Relaxed structures: Al0.1875Ga0.8125N/Al0.875Ga0.125N on Al0.1875Ga0.8125N(10−10)

Each layer is strained to the substrate's lattice, and an alloy is one quasirandom cell.

A superlattice of the two layers (Al34Ga30N64), relaxed in r2SCAN:
128
Lattice="10.284 0 0 0 6.334 0 0 0 21.6069" pbc="T T T"
N 0.714 1.587 0.926
Ga 3.84 1.589 0.911
N 5.804 1.584 0.874
Ga 9.024 1.586 0.9
N 0.724 4.747 0.932
Ga 3.826 4.746 0.918
N 5.781 4.75 0.924
Ga 9.037 4.748 0.915
Al 1.286 0.003 1.818
N 3.177 0.004 1.824
Ga 6.431 0.005 1.816
N 8.385 0.001 1.818
Al 1.297 3.164 1.824
Ga 6.421 3.162 1.827
N 8.375 3.166 1.822
N 3.195 3.163 1.876
N 0.684 0 3.611
Ga 3.853 0.001 3.647
N 5.802 0.003 3.647
N 0.678 3.167 3.609
N 5.746 3.164 3.649
Ga 9.015 0.001 3.651
Al 3.85 3.166 3.651
Ga 9.016 3.166 3.65
N 3.253 4.716 4.55
Ga 1.302 1.586 4.562
N 3.252 1.618 4.551
Ga 6.422 1.589 4.568
N 8.378 1.585 4.569
Ga 1.302 4.748 4.561
Ga 6.422 4.745 4.563
N 8.379 4.749 4.57
N 0.708 1.581 6.429
Ga 3.842 1.583 6.407
N 5.791 1.584 6.399
Ga 9.029 1.582 6.397
N 0.707 4.753 6.43
Ga 3.842 4.751 6.407
N 5.792 4.75 6.399
Ga 9.028 4.752 6.401
Al 1.299 0.001 7.304
Ga 6.424 0.001 7.317
N 8.374 0.003 7.31
Al 1.289 3.167 7.302
N 3.176 3.167 7.318
Ga 6.435 3.166 7.31
N 8.384 3.164 7.309
N 3.195 0 7.357
N 0.68 0.001 9.087
Al 3.845 0.002 9.138
N 5.742 0.004 9.136
Ga 9.014 0.005 9.139
N 0.686 3.166 9.092
Ga 3.849 3.164 9.144
N 5.799 3.163 9.138
Ga 9.012 3.162 9.142
Ga 1.296 1.58 10.047
Ga 1.31 4.754 10.036
N 8.366 4.753 10.038
N 3.26 1.545 10.067
Ga 6.419 1.576 10.065
N 8.385 1.581 10.089
N 3.27 4.789 10.061
Ga 6.409 4.757 10.053
N 0.626 1.583 11.895
Al 3.843 1.579 11.862
N 5.76 1.583 11.91
Al 8.985 1.583 11.872
N 0.685 4.751 11.89
Al 3.842 4.755 11.859
N 5.766 4.751 11.899
Ga 8.991 4.751 11.867
Al 1.283 0.005 12.743
N 3.204 0.002 12.726
N 8.324 0.035 12.75
N 8.325 3.132 12.748
Al 1.283 3.162 12.741
N 3.206 3.165 12.714
Al 6.4 3.169 12.741
Al 6.4 6.332 12.744
N 0.642 3.169 14.529
Al 3.826 3.172 14.512
N 5.749 3.208 14.513
Al 8.992 3.174 14.516
N 0.641 6.332 14.531
Al 3.826 6.329 14.517
N 5.749 6.293 14.515
Al 8.992 6.327 14.517
N 8.39 1.584 15.348
Al 1.277 1.584 15.393
N 3.21 1.584 15.378
Ga 6.407 1.584 15.389
N 3.194 4.75 15.385
Al 1.267 4.75 15.401
Al 6.408 4.75 15.4
N 8.351 4.75 15.385
N 0.702 1.583 17.197
Al 3.825 1.584 17.176
N 5.756 1.583 17.226
Ga 8.998 1.583 17.191
N 0.632 4.751 17.194
Al 3.837 4.75 17.171
N 5.771 4.75 17.186
Al 8.98 4.75 17.177
N 3.206 3.172 18.037
N 3.206 6.328 18.039
Al 1.281 3.175 18.064
Al 6.396 3.171 18.055
N 8.325 3.205 18.065
Al 1.281 6.326 18.064
Al 6.396 6.33 18.056
N 8.325 6.296 18.066
Al 3.832 0.002 19.829
N 5.751 0.035 19.83
Al 8.995 0.001 19.832
N 5.752 3.132 19.828
Al 3.832 3.165 19.825
Al 8.995 3.166 19.831
N 0.639 0.002 19.856
N 0.638 3.165 19.855
Al 1.274 1.585 20.721
N 3.187 1.586 20.668
Al 6.415 1.584 20.702
N 8.344 1.584 20.667
Al 1.273 4.75 20.722
N 3.194 4.748 20.668
Ga 6.421 4.75 20.707
N 8.402 4.75 20.681
